Relaxed surfaces of BaTi3SbAs3 (Fmmm)

Miller indices refer to the conventional cell with roughly a = 5.7 Å, b = 9.8 Å, c = 25.0 Å. A slab's termination, or an adsorbate's site, needn't be the most stable one. Unless it was free, the lattice is the bulk crystal's, which may come from another functional.

A (001) slab (6 As, 2 Ba, 2 Sb and 6 Ti atoms), relaxed in r2SCAN+rVV10:
16
Lattice="5.7793 0 0 -2.8431 5.0316 0 0 0 25.4124" pbc="T T F"
Ba 0 0 7.909
As 2.907 1.676 8.743
As 0.03 3.355 8.743
Ti 2.89 0 10.705
Ti -1.422 2.516 10.705
Ti 1.468 2.516 10.708
Sb 0 0 11.223
As 2.911 1.674 12.706
As 0.026 3.358 12.706
Sb 0 0 14.19
Ti 2.89 0 14.707
Ti -1.422 2.516 14.707
Ti 1.468 2.516 14.704
As 2.907 1.676 16.669
As 0.03 3.355 16.669
Ba 0 0 17.503
